Relaxed point defects in Ir2Sn3Te3 (R-3)

Each is one defect in a periodic cell, named by the atoms that it adds and removes. Nearby atoms may have rearranged, and its site needn't be the most stable one. Unless it was free, the lattice is the bulk crystal's, which may come from another functional.

One interstitial Ir atom (Ir17Sn24Te24, charge -2, atomic moments summing to 0.8 μB), relaxed in r2SCAN+rVV10:
65
Lattice="-6.6189 11.4642 0 6.6189 11.4642 0 -6.6189 3.8214 -10.8275" pbc="T T T"
Te -5.604 17.046 -10.779
Te -8.891 19.331 -10.787
Te -5.295 20.962 -10.78
Te -1.016 12.086 -9.782
Te -9.956 16.03 -9.798
Te -2.262 17.78 -9.728
Ir -6.606 7.683 -9.519
Ir -9.944 13.36 -9.534
Ir -3.346 13.377 -9.534
Ir -6.608 19.113 -9.442
Sn -5.627 14.539 -9.07
Sn -4.453 9.017 -9.015
Sn -9.813 10.834 -9.04
Sn -5.498 5.713 -8.232
Sn -2.22 15.317 -8.23
Sn -5.569 24.879 -8.242
Sn -1.047 9.55 -8.001
Sn -7.77 17.266 -7.997
Sn -4.444 19.096 -7.986
Sn -3.597 12.064 -7.312
Sn -8.717 13.86 -7.302
Sn -7.607 8.488 -7.238
Ir -6.634 15.281 -6.772
Ir -0.048 15.317 -6.784
Ir -3.286 21.057 -6.756
Ir -3.309 9.581 -6.748
Te -4.354 16.631 -6.464
Te -5.585 22.353 -6.497
Te -3.322 6.928 -6.406
Te -1.361 13.329 -5.631
Te 2.267 15.128 -5.453
Te -1.016 17.487 -5.528
Te -5.635 9.398 -5.4
Te -8.871 11.679 -5.433
Te -5.316 13.348 -5.448
Te -7.613 15.887 -4.382
Te -3.365 19.922 -4.369
Te -2.287 10.154 -4.348
Ir -3.313 5.679 -4.078
Ir -6.606 11.487 -4.073
Ir -0.002 11.511 -4.149
Ir -3.319 17.278 -4.12
Ir 0.023 14.691 -3.818
Sn 2.094 12.923 -3.496
Sn -2.732 14.864 -3.44
Sn 0.763 17.305 -3.268
Sn -5.573 17.242 -2.851
Sn -2.226 7.66 -2.815
Sn 1.059 9.578 -2.794
Sn -1.009 20.99 -2.674
Sn -4.411 11.517 -2.643
Sn -7.652 13.346 -2.602
Sn -0.901 12.766 -2.024
Sn 3.261 15.895 -1.775
Sn -2.223 17.795 -1.788
Ir -0.021 7.656 -1.387
Ir -3.299 13.441 -1.304
Ir 3.36 13.363 -1.271
Ir -0.01 19.013 -1.305
Te -4.363 8.972 -1.127
Te 3.393 10.702 -1.084
Te -5.602 14.712 -1.082
Te -1.004 9.733 -0.052
Te -1.281 5.798 -0.003
Te 2.224 7.475 -0.006

One interstitial Te atom (Ir16Sn24Te25, charge +2), relaxed in r2SCAN+rVV10:
65
Lattice="-6.6189 11.4642 0 6.6189 11.4642 0 -6.6189 3.8214 -10.8275" pbc="T T T"
Te -4.261 11.252 -10.803
Te -8.91 19.283 -10.806
Te -7.778 9.641 -10.686
Te -7.525 13.459 -10.74
Te -5.144 21.183 -10.673
Te -5.549 16.673 -10.512
Te -9.904 16.02 -9.752
Te -2.246 17.755 -9.761
Ir -6.492 19.055 -9.696
Te -7.552 23.544 -9.745
Ir -6.568 7.628 -9.47
Ir -3.249 13.33 -9.468
Ir -9.861 13.38 -9.444
Sn -4.439 9.015 -8.963
Sn -9.677 10.877 -8.889
Sn -5.547 14.248 -8.812
Sn -5.461 5.656 -8.197
Sn -2.113 15.285 -8.187
Sn -5.501 24.858 -8.175
Sn -4.363 19.071 -8.059
Sn -7.62 20.95 -8.094
Sn -7.679 17.22 -8.046
Sn -7.601 8.328 -7.158
Sn -3.315 12.083 -7.163
Sn -8.75 13.945 -7.156
Ir -3.235 9.529 -6.726
Ir -6.566 15.267 -6.682
Ir 0.053 15.277 -6.726
Ir -3.242 20.989 -6.689
Te -3.203 6.888 -6.45
Te -4.28 16.636 -6.454
Te -5.581 22.251 -6.476
Te -5.574 9.416 -5.381
Te -8.81 11.615 -5.412
Te -5.269 13.324 -5.366
Te -1.23 13.395 -5.373
Te -0.902 17.328 -5.358
Te 2.315 15.113 -5.343
Te -2.245 10.102 -4.334
Te -7.554 15.898 -4.322
Te -3.284 19.829 -4.321
Ir -3.216 5.752 -4.065
Ir 0.045 11.408 -4.097
Ir -3.236 17.176 -4.063
Ir -6.585 11.468 -4.014
Sn 2.235 12.725 -3.702
Sn -3.149 14.631 -3.579
Sn 1.132 18.368 -3.553
Sn -2.068 7.688 -2.786
Sn 1.147 9.467 -2.793
Sn -5.486 17.198 -2.768
Sn -1.096 1.914 -2.597
Sn -4.412 11.445 -2.573
Sn -1.042 21.061 -2.578
Sn -0.975 12.212 -1.812
Sn -2.074 17.74 -1.793
Sn -3.201 4.651 -1.694
Te 0.683 14.892 -1.742
Ir 0.079 7.621 -1.306
Ir -3.255 13.364 -1.288
Ir 3.148 13.46 -1.315
Ir 0.075 19.116 -1.278
Te -4.247 9.011 -1.022
Te 3.361 10.722 -1.031
Te -5.595 14.645 -1.029

One interstitial Te atom (Ir16Sn24Te25, charge +4), relaxed in r2SCAN+rVV10:
65
Lattice="-6.6189 11.4642 0 6.6189 11.4642 0 -6.6189 3.8214 -10.8275" pbc="T T T"
Te -9.982 16.045 -9.791
Te -2.296 17.806 -9.775
Te -7.618 23.498 -9.781
Ir -6.621 7.673 -9.543
Ir -9.949 13.378 -9.537
Ir -3.29 13.384 -9.506
Ir -6.626 19.095 -9.517
Sn -4.462 9.008 -9.056
Sn -9.826 10.827 -9.073
Sn -5.558 14.559 -9.027
Sn -5.584 24.915 -8.28
Sn -5.53 5.697 -8.226
Sn -2.188 15.332 -8.169
Sn -7.74 17.238 -8.055
Sn -4.468 19.091 -8.063
Sn -7.691 20.965 -8.05
Sn -7.675 8.379 -7.26
Sn -3.443 12.086 -7.25
Sn -8.788 13.926 -7.254
Ir -3.328 9.555 -6.767
Ir -6.627 15.273 -6.766
Ir -0.003 15.273 -6.756
Ir -3.312 21.024 -6.771
Te -5.598 22.367 -6.572
Te -3.292 6.893 -6.494
Te -4.353 16.644 -6.506
Te -5.664 9.405 -5.461
Te -8.885 11.64 -5.478
Te -5.323 13.336 -5.461
Te -1.233 13.364 -5.388
Te 2.259 15.095 -5.424
Te -0.994 17.339 -5.446
Te -3.443 19.801 -4.456
Te -1.017 4.453 -4.402
Te -2.425 10.143 -4.383
Te 0.234 8.491 -4.2
Ir -3.35 5.712 -4.116
Ir 0.041 11.271 -4.096
Ir -6.639 11.472 -4.109
Ir -3.308 17.178 -4.129
Sn 2.224 12.803 -3.677
Sn 1.004 18.351 -3.655
Sn -3.177 14.629 -3.643
Sn -5.522 17.042 -2.773
Sn -2.405 7.651 -2.712
Sn -7.688 13.419 -2.705
Sn -4.54 11.51 -2.591
Sn -1.011 21.072 -2.636
Sn 1.313 10.029 -2.1
Sn -2.148 17.719 -1.856
Sn -1.077 12.198 -1.823
Sn 3.163 15.924 -1.838
Ir 0.021 7.712 -1.568
Ir -0.007 19.093 -1.356
Ir -3.315 13.395 -1.349
Ir 3.326 13.392 -1.338
Te -5.623 14.639 -1.05
Te -4.405 9.041 -1.043
Te 3.676 10.868 -0.867
Te -1.261 5.812 -0.068
Te 2.293 7.48 -0.067
Te 0.981 13.244 -0.054
Te -1.008 9.711 -0.027
Te -2.267 15.476 -0.042
Te 1.283 17.149 -0.037

One interstitial Te atom (Ir16Sn24Te25, charge -2), loosely relaxed in r2SCAN+rVV10:
65
Lattice="-6.6189 11.4642 0 6.6189 11.4642 0 -6.6189 3.8214 -10.8275" pbc="T T T"
Te -5.673 17.05 -10.822
Te -5.308 20.951 -10.823
Te -9.849 16.06 -9.76
Te -7.648 23.425 -9.756
Te -2.368 17.83 -9.749
Ir -6.64 7.687 -9.522
Ir -3.339 13.331 -9.521
Ir -9.873 13.37 -9.523
Ir -6.614 19.106 -9.452
Sn -4.469 8.995 -9.005
Sn -9.826 10.834 -9.007
Sn -5.558 14.557 -9.006
Sn -5.575 5.594 -8.4
Sn -2.067 15.295 -8.385
Sn -5.6 24.96 -8.402
Sn -1.05 9.514 -7.977
Sn -7.719 17.259 -7.978
Sn -4.472 19.092 -7.973
Sn -7.66 8.373 -7.215
Sn -3.426 12.11 -7.216
Sn -8.774 13.911 -7.217
Ir -0.001 15.283 -6.783
Ir -3.326 9.564 -6.736
Ir -6.618 15.267 -6.735
Ir -3.29 21.032 -6.733
Te -3.288 6.894 -6.479
Te -4.322 16.634 -6.484
Te -5.615 22.331 -6.477
Te -5.646 9.412 -5.398
Te -8.875 11.651 -5.402
Te -5.326 13.329 -5.406
Te -1.287 13.421 -5.427
Te 2.261 15.1 -5.43
Te -0.968 17.333 -5.438
Te -1.001 4.419 -4.358
Te -2.294 10.113 -4.351
Te -3.326 19.857 -4.355
Ir -3.324 5.72 -4.101
Ir -6.612 11.465 -4.052
Ir 0.002 11.48 -4.098
Ir -3.289 17.187 -4.101
Sn 2.156 12.839 -3.618
Sn -3.186 14.643 -3.619
Sn 1.044 18.374 -3.618
Sn -2.142 7.658 -2.859
Sn 1.105 9.489 -2.854
Sn -5.561 17.234 -2.856
Sn -1.016 1.802 -2.45
Sn -4.55 11.454 -2.443
Sn -1.042 21.153 -2.439
Sn -1.059 12.195 -1.829
Sn 3.206 15.919 -1.827
Sn -2.148 17.749 -1.831
Ir 0.001 7.641 -1.38
Ir -3.276 13.421 -1.314
Ir 3.263 13.382 -1.315
Ir 0.021 19.061 -1.313
Te 1.032 3.325 -1.078
Te -4.25 8.917 -1.084
Te 3.237 10.692 -1.075
Te -1.311 5.798 -0.009
Te 2.255 7.429 -0.006
Te -0.94 9.7 -0.016
Te -6.616 11.463 0
Te -2.248 15.497 0

One interstitial Te atom (Ir16Sn24Te25, charge +1, atomic moments summing to 0.7 μB), relaxed in r2SCAN+rVV10:
65
Lattice="-6.6189 11.4642 0 6.6189 11.4642 0 -6.6189 3.8214 -10.8275" pbc="T T T"
Te -4.265 11.268 -10.783
Te -7.526 13.493 -10.758
Te -8.84 19.273 -10.773
Te -7.783 9.638 -10.671
Te -5.236 21.026 -10.701
Te -5.642 16.929 -10.628
Te -2.28 17.778 -9.772
Te -9.885 16.015 -9.733
Te -7.563 23.54 -9.731
Ir -6.569 7.622 -9.463
Ir -9.863 13.357 -9.454
Ir -3.259 13.371 -9.478
Ir -6.563 19.083 -9.401
Sn -4.412 8.995 -8.977
Sn -9.765 10.823 -8.937
Sn -5.53 14.439 -8.91
Sn -5.454 5.654 -8.197
Sn -2.109 15.304 -8.195
Sn -5.499 24.843 -8.184
Sn -1.026 9.522 -7.99
Sn -7.686 17.233 -7.934
Sn -4.405 19.067 -7.942
Sn -7.6 8.32 -7.157
Sn -3.359 12.098 -7.188
Sn -8.696 13.91 -7.202
Ir -3.273 9.554 -6.7
Ir -6.553 15.256 -6.671
Ir 0.061 15.266 -6.738
Ir -3.227 20.988 -6.672
Te -5.565 22.265 -6.459
Te -3.242 6.9 -6.425
Te -4.256 16.61 -6.416
Te -8.75 11.6 -5.45
Te -4.273 3.634 -5.394
Te -5.591 9.403 -5.359
Te -5.258 13.317 -5.358
Te -1.235 13.378 -5.39
Te -0.887 17.309 -5.348
Te -2.259 10.103 -4.319
Te -7.542 15.901 -4.315
Te -3.271 19.824 -4.298
Ir -3.206 5.751 -4.057
Ir 0.042 11.385 -4.096
Ir -6.575 11.459 -3.997
Ir -3.216 17.163 -4.034
Sn 2.275 12.664 -3.76
Sn -3.131 14.617 -3.565
Sn 1.134 18.356 -3.539
Sn -2.069 7.683 -2.773
Sn 1.147 9.456 -2.785
Sn -5.472 17.196 -2.744
Sn -1.089 1.92 -2.599
Sn -4.411 11.438 -2.541
Sn -1.044 21.056 -2.547
Te 0.813 14.836 -2.358
Sn -0.986 12.199 -1.805
Sn -2.07 17.718 -1.754
Sn -3.213 4.655 -1.666
Ir 3.152 13.477 -1.355
Ir 0.077 7.622 -1.293
Ir -3.25 13.37 -1.273
Ir 0.075 19.094 -1.262
Te -4.252 8.985 -1.015
Te 3.347 10.744 -1.036
Te -5.588 14.652 -1.019

One interstitial Te atom (Ir16Sn24Te25, charge -1, atomic moments summing to 0.7 μB), loosely relaxed in r2SCAN+rVV10:
65
Lattice="-6.6189 11.4642 0 6.6189 11.4642 0 -6.6189 3.8214 -10.8275" pbc="T T T"
Te -7.925 9.613 -10.825
Te -4.367 11.258 -10.825
Te -9.882 16.06 -9.764
Te -2.315 17.787 -9.761
Te -7.656 23.431 -9.752
Ir -6.623 7.677 -9.524
Ir -3.334 13.34 -9.51
Ir -9.909 13.379 -9.517
Ir -6.606 19.103 -9.47
Sn -4.459 8.997 -9.004
Sn -9.824 10.839 -9.01
Sn -5.572 14.548 -9.013
Sn -5.562 5.613 -8.348
Sn -2.146 15.289 -8.261
Sn -5.613 24.929 -8.334
Sn -1.05 9.51 -7.992
Sn -7.715 17.263 -7.989
Sn -4.467 19.094 -7.994
Sn -7.658 8.374 -7.226
Sn -3.427 12.099 -7.215
Sn -8.782 13.917 -7.222
Ir -0.009 15.286 -6.756
Ir -3.316 9.557 -6.73
Ir -6.622 15.272 -6.741
Ir -3.29 21.026 -6.744
Te -3.273 6.894 -6.466
Te -4.34 16.64 -6.471
Te -5.615 22.319 -6.473
Te -5.643 9.408 -5.413
Te -8.875 11.646 -5.42
Te -5.329 13.334 -5.426
Te -1.291 13.414 -5.414
Te 2.263 15.101 -5.42
Te -0.971 17.346 -5.425
Te -1 4.431 -4.359
Te -2.275 10.111 -4.359
Te -3.343 19.855 -4.366
Ir -3.328 5.72 -4.088
Ir -6.608 11.464 -4.078
Ir 0.006 11.482 -4.091
Ir -3.295 17.191 -4.102
Sn 2.172 12.831 -3.616
Sn -3.193 14.647 -3.624
Sn 1.043 18.381 -3.612
Sn -2.148 7.653 -2.842
Sn 1.099 9.49 -2.846
Sn -5.563 17.239 -2.842
Sn -4.471 11.463 -2.574
Sn -1.007 1.822 -2.504
Sn -1.053 21.135 -2.488
Sn -1.045 12.197 -1.816
Sn 3.214 15.911 -1.819
Sn -2.156 17.756 -1.826
Ir -0.008 7.647 -1.366
Ir -3.281 13.411 -1.325
Ir 3.291 13.369 -1.318
Ir 0.012 19.072 -1.311
Te -4.297 8.965 -1.078
Te 3.269 10.688 -1.073
Te -5.58 14.78 -1.085
Te -0.965 9.698 -0.004
Te -6.617 11.464 -0.002
Te 0.969 13.227 0.001
Te -2.251 15.492 -0.008
Te 1.314 17.139 -0.007

Sn in place of one Ir atom (Ir15Sn25Te24, charge +1), relaxed in r2SCAN+rVV10:
64
Lattice="-6.6189 11.4642 0 6.6189 11.4642 0 -6.6189 3.8214 -10.8275" pbc="T T T"
Te -1.033 12.055 -9.789
Te -9.92 16.012 -9.787
Te -2.294 17.794 -9.781
Ir -6.599 7.71 -9.522
Ir -9.884 13.323 -9.523
Ir -3.377 13.364 -9.525
Ir -6.619 19.108 -9.483
Sn -4.434 9.049 -9.044
Sn -9.814 10.781 -9.044
Sn -5.615 14.566 -9.042
Sn -5.287 5.903 -8.26
Sn -2.447 15.39 -8.272
Sn -5.485 24.559 -8.255
Sn -1.08 9.526 -8.049
Sn -7.712 17.236 -8.04
Sn -4.455 19.103 -8.038
Sn -7.653 8.428 -7.241
Sn -3.462 12.104 -7.235
Sn -8.745 13.88 -7.239
Sn 0.003 15.295 -6.966
Ir -3.312 9.572 -6.739
Ir -6.626 15.276 -6.737
Ir -3.3 21.02 -6.736
Te -4.374 16.668 -6.451
Te -3.215 6.924 -6.441
Te -5.632 22.25 -6.446
Te -5.631 9.418 -5.415
Te -8.885 11.632 -5.42
Te -5.336 13.341 -5.416
Te -4.222 3.605 -5.325
Te -1.383 13.314 -5.318
Te -1.021 17.491 -5.332
Te -0.988 4.43 -4.351
Te -3.339 19.86 -4.352
Te -2.302 10.108 -4.342
Ir -3.296 5.731 -4.078
Ir -6.618 11.462 -4.059
Ir -0.003 11.45 -4.071
Ir -3.33 17.205 -4.073
Sn 2.16 12.806 -3.591
Sn -3.231 14.656 -3.587
Sn 1.069 18.395 -3.593
Sn -2.159 7.669 -2.799
Sn 1.118 9.498 -2.796
Sn -5.575 17.214 -2.801
Sn -1.062 1.883 -2.604
Sn -4.46 11.448 -2.599
Sn -1.107 21.063 -2.607
Sn -1.051 12.177 -1.793
Sn 3.215 15.931 -1.798
Sn -2.169 17.752 -1.8
Ir 0.002 7.638 -1.357
Ir -3.302 13.38 -1.317
Ir 3.303 13.383 -1.322
Ir 0.001 19.098 -1.325
Te -4.323 8.987 -1.069
Te 3.335 10.719 -1.061
Te -5.618 14.678 -1.061
Te -1.296 5.777 -0.016
Te 2.259 7.459 -0.014
Te -0.968 9.69 -0.022
Te 0.97 13.235 -0.014
Te -2.264 15.471 -0.022
Te 1.29 17.152 -0.024

Sn in place of one Ir atom (Ir15Sn25Te24, charge +3, atomic moments summing to 1.4 μB), relaxed in r2SCAN+rVV10:
64
Lattice="-6.6189 11.4642 0 6.6189 11.4642 0 -6.6189 3.8214 -10.8275" pbc="T T T"
Te -5.649 17.05 -10.825
Te -1.046 12.049 -9.783
Te -9.912 16 -9.785
Te -2.291 17.813 -9.776
Ir -6.609 7.695 -9.504
Ir -9.889 13.338 -9.507
Ir -3.353 13.359 -9.508
Ir -6.619 19.105 -9.474
Sn -4.442 9.058 -9.035
Sn -9.795 10.779 -9.035
Sn -5.618 14.553 -9.035
Sn -5.253 5.915 -8.273
Sn -2.486 15.417 -8.271
Sn -5.487 24.522 -8.266
Sn -1.084 9.512 -8.028
Sn -7.703 17.233 -8.025
Sn -4.461 19.116 -8.021
Sn -7.654 8.458 -7.239
Sn -3.499 12.083 -7.239
Sn -8.711 13.863 -7.241
Sn 0.002 15.288 -6.835
Ir -3.322 9.562 -6.726
Ir -6.613 15.275 -6.726
Ir -3.304 21.033 -6.722
Te -3.209 6.928 -6.422
Te 0.987 10.784 -6.424
Te -4.379 16.676 -6.431
Te -5.638 9.418 -5.396
Te -8.883 11.641 -5.402
Te -5.335 13.337 -5.4
Te -4.2 3.601 -5.323
Te -1.401 13.29 -5.322
Te -1.025 17.506 -5.328
Te -0.984 4.429 -4.343
Te -2.308 10.105 -4.331
Te -3.343 19.869 -4.339
Ir -3.305 5.729 -4.075
Ir -0.005 11.46 -4.068
Ir -3.312 17.2 -4.07
Ir -6.618 11.463 -4.045
Sn 2.161 12.789 -3.562
Sn -3.241 14.658 -3.568
Sn 1.084 18.406 -3.564
Sn -2.151 7.663 -2.795
Sn 1.11 9.501 -2.785
Sn -5.567 17.224 -2.792
Sn -1.06 1.88 -2.588
Sn -4.467 11.449 -2.581
Sn -1.101 21.07 -2.586
Sn -1.054 12.183 -1.782
Sn 3.207 15.927 -1.786
Sn -2.154 17.744 -1.789
Ir 0.001 7.641 -1.342
Ir -3.307 13.38 -1.298
Ir 3.305 13.38 -1.302
Ir 0.004 19.104 -1.3
Te 0.998 3.219 -1.052
Te -4.315 8.988 -1.063
Te 3.337 10.716 -1.051
Te -1.283 5.775 -0.009
Te 2.257 7.469 -0.004
Te -0.973 9.682 -0.012
Te -2.265 15.474 -0.003
Te 1.295 17.152 -0.002

Sn in place of one Ir atom (Ir15Sn25Te24, charge -1), relaxed in r2SCAN+rVV10:
64
Lattice="-6.6189 11.4642 0 6.6189 11.4642 0 -6.6189 3.8214 -10.8275" pbc="T T T"
Te -1.028 12.068 -9.782
Te -9.945 16.013 -9.768
Te -2.292 17.811 -9.772
Ir -6.597 7.73 -9.524
Ir -9.88 13.314 -9.506
Ir -3.388 13.356 -9.52
Ir -6.613 19.1 -9.485
Sn -4.424 9.039 -9.029
Sn -9.826 10.78 -9.021
Sn -5.613 14.568 -9.024
Sn -5.301 5.941 -8.185
Sn -2.463 15.389 -8.234
Sn -5.472 24.544 -8.177
Sn -1.069 9.515 -8.043
Sn -7.706 17.242 -8.035
Sn -4.47 19.098 -8.021
Sn -7.649 8.434 -7.233
Sn -3.476 12.098 -7.233
Sn -8.752 13.889 -7.221
Sn -0.012 15.299 -6.906
Ir -3.296 9.581 -6.73
Ir -6.639 15.282 -6.727
Ir -3.298 20.996 -6.719
Te -3.131 6.95 -6.406
Te -4.412 16.697 -6.424
Te -5.641 22.17 -6.407
Te -5.615 9.419 -5.415
Te -8.881 11.621 -5.423
Te -5.347 13.337 -5.418
Te -4.201 3.611 -5.329
Te -1.414 13.26 -5.337
Te -1.033 17.548 -5.345
Te -0.984 4.427 -4.334
Te -2.307 10.121 -4.329
Te -3.339 19.865 -4.329
Ir -3.282 5.732 -4.056
Ir -3.332 17.215 -4.058
Ir -0.003 11.44 -4.049
Ir -6.62 11.458 -4.048
Sn 2.164 12.807 -3.597
Sn -3.217 14.656 -3.589
Sn 1.073 18.392 -3.595
Sn 1.044 5.748 -2.789
Sn -2.161 7.682 -2.785
Sn 1.129 9.504 -2.772
Sn -1.061 1.882 -2.596
Sn -4.451 11.44 -2.591
Sn -1.102 21.051 -2.6
Sn -1.056 12.186 -1.786
Sn 3.217 15.931 -1.785
Sn -2.167 17.746 -1.786
Ir 0.006 7.642 -1.351
Ir -3.306 13.385 -1.314
Ir 3.303 13.382 -1.319
Ir 0.007 19.084 -1.321
Te 0.996 3.213 -1.051
Te -4.325 8.976 -1.043
Te 3.347 10.719 -1.045
Te -1.318 5.792 -0.011
Te 2.262 7.448 0
Te -0.963 9.704 -0.011
Te 0.974 13.227 -0.009
Te -2.26 15.465 -0.022
Te 1.298 17.146 -0.017

Sn in place of one Ir atom (Ir15Sn25Te24, charge +2, atomic moments summing to 0.7 μB), relaxed in r2SCAN+rVV10:
64
Lattice="-6.6189 11.4642 0 6.6189 11.4642 0 -6.6189 3.8214 -10.8275" pbc="T T T"
Te -7.907 9.606 -10.826
Te -4.361 11.294 -10.826
Te -5.646 17.056 -10.826
Te -1.029 12.046 -9.781
Te -9.925 16.007 -9.777
Te -2.286 17.814 -9.775
Ir -6.605 7.703 -9.509
Ir -9.88 13.321 -9.514
Ir -3.348 13.366 -9.503
Ir -6.622 19.105 -9.474
Sn -4.444 9.06 -9.027
Sn -9.815 10.776 -9.029
Sn -5.61 14.562 -9.034
Sn -5.284 5.903 -8.259
Sn -2.47 15.417 -8.263
Sn -5.48 24.539 -8.248
Sn -1.079 9.522 -8.033
Sn -7.712 17.23 -8.03
Sn -4.464 19.109 -8.021
Sn -7.651 8.43 -7.223
Sn -3.473 12.09 -7.229
Sn -8.715 13.86 -7.247
Sn 0.043 15.263 -6.897
Ir -3.313 9.564 -6.725
Ir -6.617 15.274 -6.726
Ir -3.301 21.017 -6.719
Te -3.215 6.924 -6.426
Te -4.379 16.674 -6.426
Te -5.63 22.249 -6.43
Te -5.631 9.419 -5.401
Te -8.885 11.633 -5.406
Te -5.336 13.337 -5.407
Te -4.202 3.611 -5.326
Te -1.412 13.309 -5.314
Te -1.033 17.482 -5.32
Te -0.989 4.426 -4.342
Te -2.302 10.108 -4.33
Te -3.341 19.863 -4.333
Ir -3.304 5.732 -4.076
Ir -0.006 11.468 -4.065
Ir -3.332 17.206 -4.055
Ir -6.617 11.463 -4.047
Sn 2.162 12.796 -3.569
Sn -3.246 14.656 -3.57
Sn 1.067 18.401 -3.584
Sn 1.041 5.759 -2.785
Sn -2.16 7.667 -2.789
Sn 1.11 9.507 -2.788
Sn -1.059 1.88 -2.59
Sn -4.462 11.446 -2.584
Sn -1.101 21.061 -2.595
Sn -1.052 12.184 -1.779
Sn 3.212 15.934 -1.785
Sn -2.164 17.753 -1.786
Ir -0.001 7.648 -1.342
Ir -3.306 13.381 -1.3
Ir 3.307 13.383 -1.305
Ir 0.005 19.096 -1.311
Te 0.998 3.219 -1.053
Te -4.319 8.982 -1.06
Te 3.346 10.717 -1.05
Te -0.969 9.696 -0.012
Te -2.27 15.476 -0.003
Te 1.293 17.151 -0.008

Sn in place of one Ir atom (Ir15Sn25Te24, charge +4, atomic moments summing to 0.7 μB), relaxed in r2SCAN+rVV10:
64
Lattice="-6.6189 11.4642 0 6.6189 11.4642 0 -6.6189 3.8214 -10.8275" pbc="T T T"
Te -5.646 17.05 -10.824
Te -1.04 12.042 -9.784
Te -9.912 15.992 -9.79
Te -2.283 17.834 -9.784
Ir -6.614 7.69 -9.503
Ir -9.882 13.332 -9.512
Ir -3.329 13.358 -9.499
Ir -6.621 19.102 -9.477
Sn -4.447 9.069 -9.035
Sn -9.796 10.773 -9.033
Sn -5.619 14.547 -9.04
Sn -5.246 5.916 -8.293
Sn -2.531 15.443 -8.284
Sn -5.478 24.513 -8.272
Sn -1.085 9.511 -8.027
Sn -7.704 17.225 -8.027
Sn -4.466 19.123 -8.017
Sn -8.695 13.847 -7.255
Sn -7.652 8.455 -7.232
Sn -3.507 12.075 -7.24
Sn 0.027 15.258 -6.789
Ir -3.326 9.557 -6.727
Ir -6.607 15.269 -6.728
Ir -3.302 21.03 -6.718
Te -3.209 6.931 -6.421
Te 0.988 10.784 -6.427
Te -4.39 16.679 -6.415
Te -5.64 9.416 -5.394
Te -8.884 11.641 -5.398
Te -5.337 13.332 -5.4
Te -4.194 3.614 -5.334
Te -1.426 13.285 -5.325
Te -1.035 17.498 -5.325
Te -2.311 10.115 -4.336
Te -7.608 15.885 -4.348
Te -3.344 19.874 -4.333
Ir -3.311 5.731 -4.084
Ir -0.003 11.476 -4.076
Ir -3.318 17.202 -4.066
Ir -6.618 11.461 -4.046
Sn 2.167 12.782 -3.553
Sn -3.254 14.656 -3.566
Sn 1.081 18.409 -3.565
Sn 1.045 5.768 -2.791
Sn -2.149 7.665 -2.8
Sn 1.105 9.51 -2.787
Sn -1.055 1.875 -2.586
Sn -4.47 11.445 -2.578
Sn -1.096 21.068 -2.585
Sn -1.053 12.19 -1.784
Sn 3.208 15.93 -1.785
Sn -2.146 17.742 -1.791
Ir 0 7.65 -1.342
Ir -3.313 13.379 -1.292
Ir 3.312 13.38 -1.297
Ir 0.007 19.103 -1.297
Te 0.996 3.225 -1.056
Te -4.31 8.98 -1.067
Te 3.347 10.715 -1.049
Te -1.272 5.785 -0.004
Te 2.259 7.481 -0.008
Te -0.972 9.686 -0.017
Te -2.268 15.476 0
Te 1.298 17.152 0

Ir in place of one Sn atom (Ir17Sn23Te24, charge +1), relaxed in r2SCAN+rVV10:
64
Lattice="-6.6189 11.4642 0 6.6189 11.4642 0 -6.6189 3.8214 -10.8275" pbc="T T T"
Te -7.901 9.602 -10.81
Te -1.011 12.057 -9.769
Te -9.942 16.068 -9.799
Te -2.303 17.757 -9.763
Ir -6.622 7.645 -9.501
Ir -9.921 13.374 -9.518
Ir -3.32 13.358 -9.521
Ir -6.618 19.143 -9.505
Sn -4.448 8.982 -9.02
Sn -9.819 10.827 -9.025
Sn -5.566 14.573 -9.027
Sn -5.498 5.681 -8.229
Sn -2.179 15.302 -8.212
Sn -5.547 24.853 -8.225
Sn -1.065 9.528 -8.019
Sn -7.715 17.275 -8.039
Sn -4.463 19.091 -8.016
Sn -7.665 8.365 -7.217
Sn -3.423 12.107 -7.22
Sn -8.76 13.946 -7.244
Ir 0.004 15.276 -6.79
Ir -3.315 9.561 -6.732
Ir -6.605 15.305 -6.741
Ir -3.299 21.025 -6.738
Te -3.271 6.897 -6.461
Te -5.617 22.315 -6.467
Te -4.299 16.653 -6.407
Te -5.644 9.406 -5.412
Te -8.874 11.657 -5.443
Te -5.329 13.337 -5.427
Te -1.282 13.41 -5.421
Te 2.275 15.104 -5.421
Te -0.95 17.337 -5.431
Te -0.995 4.433 -4.359
Te -2.292 10.113 -4.347
Te -3.325 19.858 -4.334
Ir -3.311 5.72 -4.088
Ir -6.622 11.461 -4.058
Ir -0.001 11.475 -4.093
Ir -3.231 17.188 -3.987
Sn 2.159 12.834 -3.613
Sn -3.178 14.629 -3.63
Sn 1.032 18.362 -3.628
Sn -2.163 7.654 -2.804
Sn 1.107 9.513 -2.813
Sn -5.536 17.175 -2.768
Sn -1.069 1.884 -2.613
Sn -4.468 11.437 -2.594
Sn -1.149 21.046 -2.627
Sn -1.054 12.199 -1.816
Sn 3.213 15.928 -1.805
Ir -2.371 17.831 -1.601
Ir 0.027 7.632 -1.363
Ir -3.307 13.4 -1.35
Ir 3.3 13.385 -1.325
Ir -0.103 19.026 -1.348
Te 0.988 3.202 -1.053
Te -4.379 8.957 -1.065
Te 3.331 10.73 -1.055
Te -2.261 15.665 -0.181
Te 2.347 7.4 -0.066
Te -0.966 9.692 -0.004
Te 0.963 13.25 -0.022
Te 1.305 17.16 -0.024
